Relaxed surfaces of Y2Zn3Si (Pmc21)

Miller indices refer to the conventional cell with roughly a = 4.3 Å, b = 7.5 Å, c = 7.3 Å. A slab's termination, or an adsorbate's site, needn't be the most stable one. Unless it was free, the lattice is the bulk crystal's, which may come from another functional.

A (011) slab with H added as an adsorbate (1 H, 8 Si, 16 Y and 24 Zn atoms), relaxed in RPBE with the first 26 atoms held:
49
Lattice="8.753 0 0 0 10.5729 0 0 0 24.166" pbc="T T F"
Si 2.188 4.493 6.732
Si 6.565 4.493 6.732
Zn 0 9.766 6.699
Zn 4.376 9.766 6.699
Y 0 2.493 6.815
Y 4.376 2.493 6.815
Y 2.188 7.772 6.915
Y 6.565 7.772 6.915
Si 2.188 0.353 7.305
Si 6.565 0.353 7.305
Zn 0 5.488 7.432
Zn 4.376 5.488 7.432
Zn 0 7.652 8.909
Zn 4.376 7.652 8.909
Zn 2.188 2.183 9.099
Zn 6.565 2.183 9.099
Y 0 0.058 9.594
Y 4.376 0.058 9.594
Y 2.188 5.344 9.604
Y 6.565 5.344 9.604
Zn 0 3.279 9.794
Zn 4.376 3.279 9.794
Zn 2.188 8.382 9.982
Zn 6.565 8.382 9.982
Si 2.188 10.245 11.684
Si 6.565 10.245 11.684
Zn 4.388 4.74 11.868
Zn 8.741 4.74 11.868
Y 6.565 2.633 12.103
Y 2.188 2.658 12.123
Y 0 7.94 12.12
Y 4.377 7.94 12.12
Si 2.188 5.859 12.544
Si 6.565 5.816 12.649
Zn 4.379 0.364 12.769
Zn 8.75 0.364 12.769
Zn 4.412 2.443 14.303
Zn 8.717 2.443 14.303
Zn 6.565 7.548 14.508
Zn 2.188 7.638 14.535
Y 2.188 0.142 14.779
Y 6.565 0.218 14.784
Y 0.141 5.481 14.793
Y 4.235 5.481 14.793
Zn 4.418 8.759 14.965
Zn 8.712 8.759 14.965
Zn 2.188 3.236 15.101
Zn 6.565 3.577 15.062
H 2.188 6.139 15.608

A (011) slab with OH added as an adsorbate (1 H, 1 O, 8 Si, 16 Y and 24 Zn atoms), relaxed in RPBE with the first 26 atoms held:
50
Lattice="8.753 0 0 0 10.5729 0 0 0 24.166" pbc="T T F"
Si 2.188 4.493 6.732
Si 6.565 4.493 6.732
Zn 0 9.766 6.699
Zn 4.376 9.766 6.699
Y 0 2.493 6.815
Y 4.376 2.493 6.815
Y 2.188 7.772 6.915
Y 6.565 7.772 6.915
Si 2.188 0.353 7.305
Si 6.565 0.353 7.305
Zn 0 5.488 7.432
Zn 4.376 5.488 7.432
Zn 0 7.652 8.909
Zn 4.376 7.652 8.909
Zn 2.188 2.183 9.099
Zn 6.565 2.183 9.099
Y 0 0.058 9.594
Y 4.376 0.058 9.594
Y 2.188 5.344 9.604
Y 6.565 5.344 9.604
Zn 0 3.279 9.794
Zn 4.376 3.279 9.794
Zn 2.188 8.382 9.982
Zn 6.565 8.382 9.982
Si 2.188 10.245 11.684
Si 6.565 10.245 11.684
Zn 4.392 4.74 11.875
Zn 8.738 4.746 11.871
Y 2.186 2.648 12.125
Y 6.567 2.632 12.081
Y 4.458 7.938 12.084
Y 8.671 7.939 12.084
Si 2.189 5.855 12.543
Si 6.564 5.807 12.67
Zn 4.381 0.392 12.768
Zn 8.748 0.39 12.771
Zn 2.188 7.877 14.11
Zn 4.438 2.498 14.29
Zn 8.691 2.493 14.297
Zn 6.565 7.487 14.61
Y 2.19 0.168 14.775
Y 6.563 0.21 14.783
Y 0.244 5.511 14.824
Y 4.133 5.513 14.826
Zn 6.564 3.728 14.981
Zn 4.404 8.745 14.974
Zn 8.725 8.747 14.973
Zn 2.189 3.105 15.182
O 2.188 5.314 16.116
H 2.188 5.281 17.088

A (011) slab with OH added as an adsorbate (1 H, 1 O, 8 Si, 16 Y and 24 Zn atoms), relaxed in RPBE with the first 26 atoms held:
50
Lattice="8.753 0 0 0 10.5729 0 0 0 24.166" pbc="T T F"
Zn 2.188 3.533 6.545
Zn 6.565 3.533 6.545
Zn 0 8.788 6.656
Zn 4.376 8.788 6.656
Y 2.188 0.25 6.829
Y 6.565 0.25 6.829
Y 0 5.56 6.858
Y 4.376 5.56 6.858
Zn 2.188 7.697 7.255
Zn 6.565 7.697 7.255
Zn 0 2.5 7.377
Zn 4.376 2.5 7.377
Zn 0 0.318 8.804
Zn 4.376 0.318 8.804
Si 2.188 5.881 9.09
Si 6.565 5.881 9.09
Y 2.188 2.66 9.543
Y 6.565 2.66 9.543
Y 0 7.956 9.544
Y 4.376 7.956 9.544
Zn 0 4.682 9.697
Zn 4.376 4.682 9.697
Si 2.188 10.245 9.982
Si 6.565 10.245 9.982
Zn 2.188 8.382 11.684
Zn 6.565 8.382 11.684
Zn 4.376 3.181 11.76
Zn 0 3.269 11.816
Y 0 0.247 11.899
Y 4.377 0.17 11.998
Y 2.228 5.421 12.005
Y 6.525 5.421 12.005
Zn 0 7.578 12.653
Zn 2.192 2.385 12.786
Zn 6.561 2.386 12.787
Zn 4.376 7.584 12.812
Zn 0 5.256 13.959
Si 2.236 0.305 14.336
Si 6.517 0.305 14.336
Zn 4.377 5.488 14.306
Zn 0 9.854 14.581
Zn 4.376 9.529 14.822
Y 0 2.403 14.892
Y 4.376 2.433 14.891
Si 2.191 4.395 14.881
Si 6.562 4.395 14.881
Y 1.888 7.585 14.951
Y 6.865 7.585 14.951
O 0 7.27 16.271
H 0 6.442 16.787

A (011) slab with OH added as an adsorbate (1 H, 1 O, 8 Si, 16 Y and 24 Zn atoms), relaxed in RPBE with the first 26 atoms held:
50
Lattice="8.753 0 0 0 10.5729 0 0 0 24.166" pbc="T T F"
Si 2.188 4.493 6.732
Si 6.565 4.493 6.732
Zn 0 9.766 6.699
Zn 4.376 9.766 6.699
Y 0 2.493 6.815
Y 4.376 2.493 6.815
Y 2.188 7.772 6.915
Y 6.565 7.772 6.915
Si 2.188 0.353 7.305
Si 6.565 0.353 7.305
Zn 0 5.488 7.432
Zn 4.376 5.488 7.432
Zn 0 7.652 8.909
Zn 4.376 7.652 8.909
Zn 2.188 2.183 9.099
Zn 6.565 2.183 9.099
Y 0 0.058 9.594
Y 4.376 0.058 9.594
Y 2.188 5.344 9.604
Y 6.565 5.344 9.604
Zn 0 3.279 9.794
Zn 4.376 3.279 9.794
Zn 2.188 8.382 9.982
Zn 6.565 8.382 9.982
Si 2.188 10.245 11.684
Si 6.565 10.245 11.684
Zn 0.002 4.722 11.892
Zn 4.375 4.722 11.892
Y 4.387 7.936 12.035
Y 8.742 7.935 12.034
Y 2.188 2.639 12.113
Y 6.565 2.628 12.082
Si 6.565 5.843 12.599
Si 2.188 5.861 12.578
Zn 0.049 0.371 12.827
Zn 4.327 0.371 12.826
Zn 4.382 2.552 14.236
Zn 8.747 2.552 14.237
Zn 2.188 7.724 14.36
Zn 6.565 7.685 14.385
Y 6.565 0.285 14.761
Y 0.007 5.589 14.763
Y 4.37 5.589 14.763
Zn 4.395 8.782 14.875
Zn 8.735 8.783 14.872
Zn 6.565 3.585 15.039
Zn 2.188 3.589 15.051
Y 2.189 0.304 15.171
O 2.188 0.681 17.156
H 2.185 0.905 18.093

A (011) slab (4 Si, 8 Y and 12 Zn atoms), relaxed in r2SCAN with the first 12 atoms held:
24
Lattice="4.3049 0 0 0 10.4259 0 0 0 24.0618" pbc="T T F"
Zn 0 0.286 10.029
Si 2.152 5.776 10.321
Y 2.152 2.612 10.752
Y 0 7.831 10.755
Zn 0 4.592 10.916
Si 2.152 10.089 11.2
Zn 2.152 8.243 12.862
Zn 0 3.231 13.064
Y 0 0.05 13.264
Y 2.152 5.26 13.258
Zn 2.152 2.147 13.725
Zn 0 7.558 13.93
Zn 2.152 3.43 7.858
Zn 0 8.624 7.966
Y 2.152 0.22 8.06
Y 0 5.445 8.086
Zn 2.152 7.56 8.514
Zn 0 2.438 8.646
Zn 0 5.436 15.361
Si 2.152 0.385 15.527
Y 2.152 7.689 15.916
Y 0 2.506 16.014
Si 2.152 4.506 16.12
Zn 0 9.669 16.073

A (011) slab (4 Si, 8 Y and 12 Zn atoms), relaxed in r2SCAN with the first 12 atoms held:
24
Lattice="4.3049 0 0 0 10.4259 0 0 0 24.0618" pbc="T T F"
Zn 2.152 3.43 6.608
Zn 0 8.624 6.716
Y 2.152 0.22 6.81
Y 0 5.445 6.836
Zn 2.152 7.56 7.264
Zn 0 2.438 7.396
Zn 0 0.286 8.779
Si 2.152 5.776 9.071
Y 2.152 2.612 9.502
Y 0 7.831 9.505
Zn 0 4.592 9.666
Si 2.152 10.089 9.95
Zn 2.152 8.359 11.666
Zn 0 3.235 11.762
Y 0 0.239 11.923
Y 2.152 5.381 11.935
Zn 0 7.553 12.646
Zn 2.152 2.399 12.723
Zn 0 5.428 14.069
Si 2.152 0.369 14.233
Y 2.152 7.674 14.648
Zn 0 9.652 14.717
Y 0 2.481 14.807
Si 2.152 4.458 14.77

A (011) slab (4 Si, 8 Y and 12 Zn atoms), relaxed in r2SCAN with the first 12 atoms held:
24
Lattice="4.3049 0 0 0 10.4259 0 0 0 24.0618" pbc="T T F"
Si 2.152 4.506 6.692
Zn 0 9.669 6.739
Y 0 2.506 6.797
Y 2.152 7.689 6.895
Si 2.152 0.385 7.285
Zn 0 5.436 7.451
Zn 0 7.558 8.882
Zn 2.152 2.147 9.087
Y 0 0.05 9.548
Y 2.152 5.26 9.554
Zn 0 3.231 9.748
Zn 2.152 8.243 9.95
Si 2.152 9.995 11.655
Zn 0 4.575 11.858
Y 2.152 2.521 11.997
Y 0 7.745 11.97
Si 2.152 5.666 12.566
Zn 0 0.277 12.738
Zn 0 2.416 14.119
Zn 2.152 7.555 14.239
Y 2.152 0.211 14.731
Y 0 5.429 14.721
Zn 0 8.615 14.775
Zn 2.152 3.422 14.864

A (011) slab with H added as an adsorbate (1 H, 8 Si, 16 Y and 24 Zn atoms), relaxed in r2SCAN with the first 24 atoms held:
49
Lattice="8.6099 0 0 0 10.4259 0 0 0 24.0618" pbc="T T F"
Si 2.152 4.506 6.692
Si 6.457 4.506 6.692
Zn 0 9.669 6.739
Zn 4.305 9.669 6.739
Y 0 2.506 6.797
Y 4.305 2.506 6.797
Y 2.152 7.689 6.895
Y 6.457 7.689 6.895
Si 2.152 0.385 7.285
Si 6.457 0.385 7.285
Zn 0 5.436 7.451
Zn 4.305 5.436 7.451
Zn 0 7.558 8.882
Zn 4.305 7.558 8.882
Zn 2.152 2.147 9.087
Zn 6.457 2.147 9.087
Y 0 0.05 9.548
Y 4.305 0.05 9.548
Y 2.152 5.26 9.554
Y 6.457 5.26 9.554
Zn 0 3.231 9.748
Zn 4.305 3.231 9.748
Zn 2.152 8.243 9.95
Zn 6.457 8.243 9.95
Si 2.152 9.998 11.664
Si 6.457 10.014 11.661
Zn 4.315 4.583 11.842
Zn 8.6 4.583 11.842
Y 2.152 2.517 12.025
Y 6.457 2.512 11.989
Y 4.345 7.745 11.976
Y 8.57 7.745 11.976
Si 2.152 5.676 12.519
Si 6.457 5.647 12.607
Zn 4.309 0.276 12.745
Zn 8.606 0.276 12.745
Zn 4.327 2.416 14.142
Zn 8.588 2.416 14.142
Zn 2.152 7.644 14.112
Zn 6.457 7.466 14.35
Y 2.152 0.186 14.722
Y 6.457 0.204 14.735
Y 0.109 5.407 14.718
Y 4.196 5.407 14.718
Zn 6.457 3.495 14.816
Zn 4.318 8.591 14.774
Zn 8.597 8.591 14.774
Zn 2.152 3.255 14.929
H 2.152 4.786 15.711

A (011) slab with H added as an adsorbate (1 H, 8 Si, 16 Y and 24 Zn atoms), relaxed in r2SCAN with the first 24 atoms held:
49
Lattice="8.6099 0 0 0 10.4259 0 0 0 24.0618" pbc="T T F"
Zn 2.152 3.43 6.608
Zn 6.457 3.43 6.608
Zn 0 8.624 6.716
Zn 4.305 8.624 6.716
Y 2.152 0.22 6.81
Y 6.457 0.22 6.81
Y 0 5.445 6.836
Y 4.305 5.445 6.836
Zn 2.152 7.56 7.264
Zn 6.457 7.56 7.264
Zn 0 2.438 7.396
Zn 4.305 2.438 7.396
Zn 0 0.286 8.779
Zn 4.305 0.286 8.779
Si 2.152 5.776 9.071
Si 6.457 5.776 9.071
Y 2.152 2.612 9.502
Y 6.457 2.612 9.502
Y 0 7.831 9.505
Y 4.305 7.831 9.505
Zn 0 4.592 9.666
Zn 4.305 4.592 9.666
Si 2.152 10.089 9.95
Si 6.457 10.089 9.95
Zn 2.161 8.327 11.638
Zn 6.449 8.327 11.638
Zn 0 3.231 11.769
Zn 4.305 3.221 11.763
Y 4.305 0.227 11.935
Y 2.164 5.377 11.941
Y 6.445 5.377 11.941
Y 0 0.188 11.968
Zn 0 7.556 12.592
Zn 2.147 2.376 12.72
Zn 6.463 2.377 12.72
Zn 4.305 7.578 12.694
Zn 0 5.427 14.027
Zn 4.305 5.479 14.107
Si 2.183 0.404 14.288
Si 6.427 0.404 14.288
Y 2.057 7.706 14.67
Y 6.553 7.707 14.67
Zn 4.305 9.629 14.711
Zn 0 9.758 14.716
Y 0 2.526 14.825
Y 4.305 2.519 14.827
Si 2.153 4.487 14.782
Si 6.456 4.488 14.782
H 0.002 8.415 15.758

A (112) slab (8 Si, 16 Y and 24 Zn atoms), relaxed in r2SCAN with the first 24 atoms held:
48
Lattice="8.6102 0 0 -4.3048 10.4258 0 0 0 24.4007" pbc="T T F"
Zn 2.164 4.941 10.256
Zn 6.455 4.725 10.465
Si 4.312 9.871 10.542
Zn -0.002 9.74 10.669
Y 4.243 2.525 10.89
Y 0.06 2.57 10.944
Y -2.212 7.734 10.896
Y 2.214 7.788 10.94
Zn 6.447 0.608 11.115
Zn 2.156 0.404 11.336
Si -0.007 5.541 11.405
Zn 4.307 5.417 11.539
Zn 0.011 7.607 12.861
Si 6.464 2.111 13.148
Zn 4.302 7.392 13.071
Zn 2.151 1.98 13.275
Y 4.367 0.029 13.546
Y -2.092 5.237 13.55
Y 2.091 5.191 13.496
Y 4.245 10.4 13.501
Zn 4.294 3.274 13.721
Zn 0.003 3.07 13.942
Si -2.159 8.208 14.011
Zn 2.154 8.083 14.145
Zn -0.002 1.806 8.027
Zn 4.279 1.847 7.998
Si -2.167 7.082 8.05
Zn 2.127 7.016 8.172
Y -0.102 5.042 8.288
Y 4.382 5.055 8.332
Y -2.14 10.234 8.332
Y 2.124 10.244 8.316
Zn 4.302 8.098 8.663
Si 2.134 2.889 8.751
Zn -0.035 8.042 8.764
Zn 6.457 2.76 8.854
Zn -2.166 10.195 15.525
Si 4.323 4.751 15.741
Zn 0.016 4.82 15.769
Zn 2.204 9.987 15.82
Y 6.485 2.596 16.109
Y -0.078 7.8 16.067
Y 2.153 2.683 16.167
Y 4.425 7.883 16.167
Zn 2.191 5.899 16.312
Si 0.023 0.592 16.411
Zn 4.311 0.562 16.417
Zn -2.167 5.779 16.488

A (112) slab (8 Si, 16 Y and 24 Zn atoms), relaxed in r2SCAN with the first 24 atoms held:
48
Lattice="8.6102 0 0 -4.3048 10.4258 0 0 0 24.4007" pbc="T T F"
Zn 4.279 1.847 6.748
Zn -0.002 1.806 6.777
Si -2.167 7.082 6.8
Zn 2.127 7.016 6.922
Y -0.102 5.042 7.038
Y 4.382 5.055 7.082
Y -2.14 10.234 7.082
Y 2.124 10.244 7.066
Zn 4.302 8.098 7.413
Si 2.134 2.889 7.501
Zn -0.035 8.042 7.514
Zn 6.457 2.76 7.604
Zn 2.164 4.941 9.006
Zn 6.455 4.725 9.215
Si 4.312 9.871 9.292
Zn -0.002 9.74 9.419
Y 4.243 2.525 9.64
Y -2.212 7.734 9.646
Y 0.06 2.57 9.694
Y 2.214 7.788 9.69
Zn 6.447 0.608 9.865
Zn 2.156 0.404 10.086
Si -0.007 5.541 10.155
Zn 4.307 5.417 10.289
Si 6.468 2.142 11.824
Zn 0.022 7.443 11.757
Zn 4.295 7.262 11.924
Zn 2.158 1.967 12.007
Y 2.081 5.078 12.192
Y 4.209 10.295 12.179
Y -2.086 5.147 12.259
Y 0.097 10.379 12.269
Zn 4.302 3.099 12.611
Si -2.167 8.22 12.708
Zn 0 2.844 12.898
Zn 2.158 8.064 12.948
Zn -2.168 10.22 14.218
Si 4.323 4.805 14.435
Zn 0.016 4.839 14.491
Zn 2.202 10.022 14.549
Y -0.1 7.832 14.839
Y 6.434 2.629 14.896
Y 2.196 2.716 14.94
Y 4.444 7.925 14.924
Si 0.023 0.698 15.037
Zn 2.188 5.947 14.994
Zn 4.299 0.599 15.117
Zn -2.17 5.815 15.19

A (112) slab (8 Si, 16 Y and 24 Zn atoms), relaxed in r2SCAN with the first 24 atoms held:
48
Lattice="8.6102 0 0 -4.3048 10.4258 0 0 0 24.4007" pbc="T T F"
Si 0.023 0.592 6.739
Zn 4.311 0.562 6.733
Zn -2.167 5.779 6.663
Zn 2.191 5.899 6.839
Y 6.485 2.596 7.042
Y 2.153 2.683 6.984
Y 4.425 7.883 6.984
Y -0.078 7.8 7.084
Zn 2.204 9.987 7.331
Zn 0.016 4.82 7.381
Si 4.323 4.751 7.409
Zn -2.166 10.195 7.625
Zn 2.154 8.083 9.006
Si -2.159 8.208 9.14
Zn 0.003 3.07 9.209
Zn 4.294 3.274 9.429
Y 4.367 0.029 9.605
Y -2.092 5.237 9.601
Y 4.245 10.4 9.649
Y 2.091 5.191 9.655
Zn 2.151 1.98 9.876
Si 6.464 2.111 10.003
Zn 4.302 7.392 10.08
Zn 0.011 7.607 10.289
Zn 4.303 5.54 11.718
Si -0.005 5.624 11.795
Zn 2.151 0.528 11.895
Zn 6.452 0.621 12.031
Y 0.015 2.684 12.139
Y -2.207 7.882 12.141
Y 2.198 7.869 12.139
Y 4.291 2.64 12.212
Zn -0.004 9.9 12.65
Si 4.309 9.971 12.697
Zn 6.458 4.925 12.848
Zn 2.149 4.927 12.872
Si 2.133 2.85 14.305
Zn 6.456 2.79 14.297
Zn -0.036 8.017 14.345
Zn 4.297 8.049 14.396
Y 2.135 10.236 14.846
Y -0.045 5.017 14.907
Y 4.324 5.027 14.863
Zn 2.128 7.002 14.932
Y -2.153 10.2 14.856
Zn 0.003 1.782 15.031
Si -2.172 7.012 14.975
Zn 4.276 1.812 15.069

A (112) slab with H added as an adsorbate (1 H, 8 Si, 16 Y and 24 Zn atoms), relaxed in r2SCAN with the first 24 atoms held:
49
Lattice="8.6102 0 0 -4.3048 10.4258 0 0 0 24.4007" pbc="T T F"
Zn 4.279 1.847 6.748
Zn -0.002 1.806 6.777
Si -2.167 7.082 6.8
Zn 2.127 7.016 6.922
Y -0.102 5.042 7.038
Y 4.382 5.055 7.082
Y -2.14 10.234 7.082
Y 2.124 10.244 7.066
Zn 4.302 8.098 7.413
Si 2.134 2.889 7.501
Zn -0.035 8.042 7.514
Zn 6.457 2.76 7.604
Zn 2.164 4.941 9.006
Zn 6.455 4.725 9.215
Si 4.312 9.871 9.292
Zn -0.002 9.74 9.419
Y 4.243 2.525 9.64
Y -2.212 7.734 9.646
Y 0.06 2.57 9.694
Y 2.214 7.788 9.69
Zn 6.447 0.608 9.865
Zn 2.156 0.404 10.086
Si -0.007 5.541 10.155
Zn 4.307 5.417 10.289
Zn 0.024 7.463 11.727
Si 6.467 2.149 11.823
Zn 4.279 7.288 11.893
Zn 2.163 1.958 12.023
Y 2.078 5.069 12.189
Y 4.181 10.308 12.189
Y -2.093 5.16 12.26
Y 0.111 10.377 12.279
Zn 4.312 3.113 12.617
Si -2.172 8.209 12.688
Zn 0 2.879 12.859
Zn 2.144 8.044 12.96
Zn -2.176 10.228 14.173
Zn 0.028 4.809 14.513
Si 4.295 4.791 14.469
Zn 2.191 9.955 14.594
Y -0.175 7.793 14.835
Y 6.458 2.57 14.885
Y 2.167 2.685 14.942
Y 4.501 7.885 14.893
Zn 2.168 5.971 14.984
Si 0.014 0.621 15.074
Zn 4.293 0.56 15.123
Zn -2.156 5.622 15.22
H -2.174 7.195 15.924

A (112) slab with H added as an adsorbate (1 H, 8 Si, 16 Y and 24 Zn atoms), relaxed in r2SCAN with the first 24 atoms held:
49
Lattice="8.6102 0 0 -4.3048 10.4258 0 0 0 24.4007" pbc="T T F"
Si 0.023 0.592 6.739
Zn 4.311 0.562 6.733
Zn -2.167 5.779 6.663
Zn 2.191 5.899 6.839
Y 6.485 2.596 7.042
Y 2.153 2.683 6.984
Y 4.425 7.883 6.984
Y -0.078 7.8 7.084
Zn 2.204 9.987 7.331
Zn 0.016 4.82 7.381
Si 4.323 4.751 7.409
Zn -2.166 10.195 7.625
Zn 2.154 8.083 9.006
Si -2.159 8.208 9.14
Zn 0.003 3.07 9.209
Zn 4.294 3.274 9.429
Y 4.367 0.029 9.605
Y -2.092 5.237 9.601
Y 4.245 10.4 9.649
Y 2.091 5.191 9.655
Zn 2.151 1.98 9.876
Si 6.464 2.111 10.003
Zn 4.302 7.392 10.08
Zn 0.011 7.607 10.289
Zn 4.292 5.554 11.739
Zn 2.167 0.46 11.819
Si -0.004 5.608 11.793
Zn 6.439 0.624 12.007
Y 0.043 2.649 12.161
Y 4.267 2.648 12.22
Y -2.162 7.853 12.162
Y 2.17 7.867 12.155
Si 4.313 9.966 12.648
Zn 0.004 9.931 12.686
Zn 6.455 4.869 12.797
Zn 2.134 4.927 12.895
Zn 6.441 2.821 14.313
Zn 4.302 8.008 14.297
Si 2.16 2.889 14.372
Zn -0.035 8.124 14.435
Y -2.255 10.27 14.821
Y 2.25 10.288 14.85
Y -0.084 5.101 14.906
Y 4.351 5.054 14.87
Zn 2.124 7.038 14.939
Si -2.177 7.093 15.027
Zn 4.299 1.777 15.07
Zn -0.005 2.023 15.103
H 0.033 0.471 15.839

A (112) slab with N added as an adsorbate (1 N, 6 Si, 12 Y and 18 Zn atoms), relaxed in RPBE with the first 20 atoms held:
37
Lattice="8.7675 0 0 -4.3692 10.5639 0 0 0 21.8771" pbc="T T F"
Zn -0.022 3.202 6.58
Zn 2.202 8.477 6.685
Zn 4.433 3.333 6.801
Si -2.152 8.581 6.806
Y 4.396 0.063 7.009
Y -2.046 5.318 7.031
Y 2.087 5.225 7.115
Y 4.395 10.54 7.082
Zn 4.449 7.453 7.345
Zn 2.207 2.228 7.41
Si 6.598 2.15 7.452
Zn -0.007 7.648 7.624
Zn 4.386 5.474 9.04
Zn 2.188 0.376 9.228
Si -0.003 5.604 9.178
Zn 6.566 0.599 9.463
Y 0.071 2.589 9.636
Y 2.275 7.878 9.639
Y 4.307 2.533 9.7
Y -2.255 7.813 9.693
Zn 0.024 9.835 9.913
Zn 2.206 4.829 10.189
Zn 6.587 4.793 10.168
Si 4.385 10.066 10.184
Zn 6.588 2.762 11.736
Zn -0.013 7.928 11.705
Si 2.126 2.942 11.902
Zn 4.407 8.147 11.942
Y -0.049 4.977 12.323
Y 4.434 5.092 12.259
Y -1.945 10.299 12.378
Zn -0.021 1.667 12.544
Si -2.183 7.01 12.522
Zn 2.194 7.022 12.49
Y 1.913 10.331 12.453
Zn 4.346 2.085 12.758
N 4.332 0.193 13.185

A (112) slab with N added as an adsorbate (1 N, 6 Si, 12 Y and 18 Zn atoms), relaxed in RPBE with the first 20 atoms held:
37
Lattice="8.7675 0 0 -4.3692 10.5639 0 0 0 21.8771" pbc="T T F"
Zn 0.001 1.802 6.716
Zn 4.35 1.813 6.71
Si -2.204 7.104 6.839
Zn 2.177 7.078 6.864
Y -0.097 5.076 7.08
Y 4.464 5.078 7.096
Y 2.206 10.347 7.093
Y -2.197 10.347 7.154
Zn 4.394 8.148 7.439
Si 2.171 2.914 7.48
Zn -0.027 8.122 7.519
Zn 6.569 2.762 7.606
Zn 2.202 4.979 9.04
Zn 6.58 4.751 9.27
Si 4.401 9.985 9.325
Zn 0.012 9.85 9.459
Y 4.307 2.533 9.677
Y 0.071 2.589 9.741
Y -2.255 7.813 9.684
Y 2.275 7.878 9.738
Zn 6.575 0.507 9.989
Si -0.004 5.749 10.004
Zn 2.206 0.228 10.331
Zn 4.369 5.569 10.341
Zn 0.005 7.769 11.664
Si 6.572 2.174 11.909
Zn 2.228 2.214 11.981
Zn 4.469 7.492 12.039
Y 4.379 10.562 12.319
Y 4.446 0.115 12.405
Y 1.832 5.258 12.446
Zn 4.411 3.433 12.548
Y -1.823 5.336 12.453
Si -2.13 8.705 12.523
Zn 2.218 8.534 12.654
Zn -0.021 2.956 12.922
N -0.007 4.84 13.412

A (011) slab with N added as an adsorbate (1 N, 8 Si, 16 Y and 24 Zn atoms), relaxed in RPBE with the first 26 atoms held:
49
Lattice="8.753 0 0 0 10.5729 0 0 0 24.166" pbc="T T F"
Zn 2.188 3.533 6.545
Zn 6.565 3.533 6.545
Zn 0 8.788 6.656
Zn 4.376 8.788 6.656
Y 2.188 0.25 6.829
Y 6.565 0.25 6.829
Y 0 5.56 6.858
Y 4.376 5.56 6.858
Zn 2.188 7.697 7.255
Zn 6.565 7.697 7.255
Zn 0 2.5 7.377
Zn 4.376 2.5 7.377
Zn 0 0.318 8.804
Zn 4.376 0.318 8.804
Si 2.188 5.881 9.09
Si 6.565 5.881 9.09
Y 2.188 2.66 9.543
Y 6.565 2.66 9.543
Y 0 7.956 9.544
Y 4.376 7.956 9.544
Zn 0 4.682 9.697
Zn 4.376 4.682 9.697
Si 2.188 10.245 9.982
Si 6.565 10.245 9.982
Zn 2.188 8.382 11.684
Zn 6.565 8.382 11.684
Zn 0 3.207 11.777
Zn 4.376 3.168 11.756
Y 0 0.154 12.038
Y 4.376 0.171 11.982
Y 2.24 5.393 12.004
Y 6.513 5.393 12.004
Zn 0 7.352 12.453
Zn 2.183 2.381 12.791
Zn 6.57 2.381 12.791
Zn 4.376 7.591 12.79
Zn 0 5.311 14.039
Zn 4.376 5.446 14.241
Si 2.216 0.339 14.327
Si 6.537 0.339 14.327
Zn 4.376 9.631 14.818
Y 4.376 2.421 14.902
Y 0 2.481 14.92
Si 2.197 4.389 14.874
Si 6.556 4.389 14.874
Y 1.917 7.696 14.856
Y 6.836 7.696 14.856
Zn 0 10.033 15.136
N 0 8.167 15.643

A (011) slab with N added as an adsorbate (1 N, 8 Si, 16 Y and 24 Zn atoms), relaxed in RPBE with the first 26 atoms held:
49
Lattice="8.753 0 0 0 10.5729 0 0 0 24.166" pbc="T T F"
Si 2.188 4.493 6.732
Si 6.565 4.493 6.732
Zn 0 9.766 6.699
Zn 4.376 9.766 6.699
Y 0 2.493 6.815
Y 4.376 2.493 6.815
Y 2.188 7.772 6.915
Y 6.565 7.772 6.915
Si 2.188 0.353 7.305
Si 6.565 0.353 7.305
Zn 0 5.488 7.432
Zn 4.376 5.488 7.432
Zn 0 7.652 8.909
Zn 4.376 7.652 8.909
Zn 2.188 2.183 9.099
Zn 6.565 2.183 9.099
Y 0 0.058 9.594
Y 4.376 0.058 9.594
Y 2.188 5.344 9.604
Y 6.565 5.344 9.604
Zn 0 3.279 9.794
Zn 4.376 3.279 9.794
Zn 2.188 8.382 9.982
Zn 6.565 8.382 9.982
Si 2.188 10.245 11.684
Si 6.565 10.245 11.684
Zn 0 4.875 11.738
Zn 4.376 4.798 11.83
Y 2.168 2.705 12.127
Y 6.585 2.705 12.127
Y 0 7.969 12.078
Y 4.376 7.976 12.12
Zn 0 0.566 12.644
Si 2.174 5.839 12.606
Si 6.579 5.839 12.606
Zn 4.376 0.521 12.654
Zn 4.376 2.511 14.266
Zn 2.207 7.622 14.433
Zn 6.546 7.622 14.433
Zn 0 2.411 14.452
Y 0 5.51 14.736
Y 2.189 0.167 14.786
Y 6.564 0.167 14.786
Y 4.376 5.51 14.774
N 0 0.087 14.925
Zn 2.196 3.509 15.102
Zn 6.556 3.509 15.102
Zn 0 8.627 15.056
Zn 4.376 8.671 15.106

A (011) slab (8 Si, 16 Y and 24 Zn atoms), relaxed in RPBE with the first 26 atoms held:
48
Lattice="8.753 0 0 0 10.5729 0 0 0 24.166" pbc="T T F"
Zn 2.188 3.533 6.545
Zn 6.565 3.533 6.545
Zn 0 8.788 6.656
Zn 4.376 8.788 6.656
Y 2.188 0.25 6.829
Y 6.565 0.25 6.829
Y 0 5.56 6.858
Y 4.376 5.56 6.858
Zn 2.188 7.697 7.255
Zn 6.565 7.697 7.255
Zn 0 2.5 7.377
Zn 4.376 2.5 7.377
Zn 0 0.318 8.804
Zn 4.376 0.318 8.804
Si 2.188 5.881 9.09
Si 6.565 5.881 9.09
Y 2.188 2.66 9.543
Y 6.565 2.66 9.543
Y 0 7.956 9.544
Y 4.376 7.956 9.544
Zn 0 4.682 9.697
Zn 4.376 4.682 9.697
Si 2.188 10.245 9.982
Si 6.565 10.245 9.982
Zn 2.188 8.382 11.684
Zn 6.565 8.382 11.684
Zn 0 3.219 11.795
Zn 4.376 3.217 11.793
Y 0 0.167 12.012
Y 4.376 0.167 12.011
Y 2.188 5.4 12.001
Y 6.565 5.4 12.001
Zn 0 7.566 12.689
Zn 4.376 7.568 12.692
Zn 2.188 2.369 12.784
Zn 6.565 2.369 12.784
Zn 0 5.448 14.205
Zn 4.376 5.451 14.208
Si 2.188 0.316 14.325
Si 6.565 0.316 14.325
Y 2.188 7.739 14.713
Y 6.565 7.739 14.713
Y 0 2.452 14.896
Y 4.376 2.452 14.896
Si 2.189 4.431 14.864
Si 6.564 4.431 14.864
Zn 0 9.73 14.898
Zn 4.376 9.736 14.894
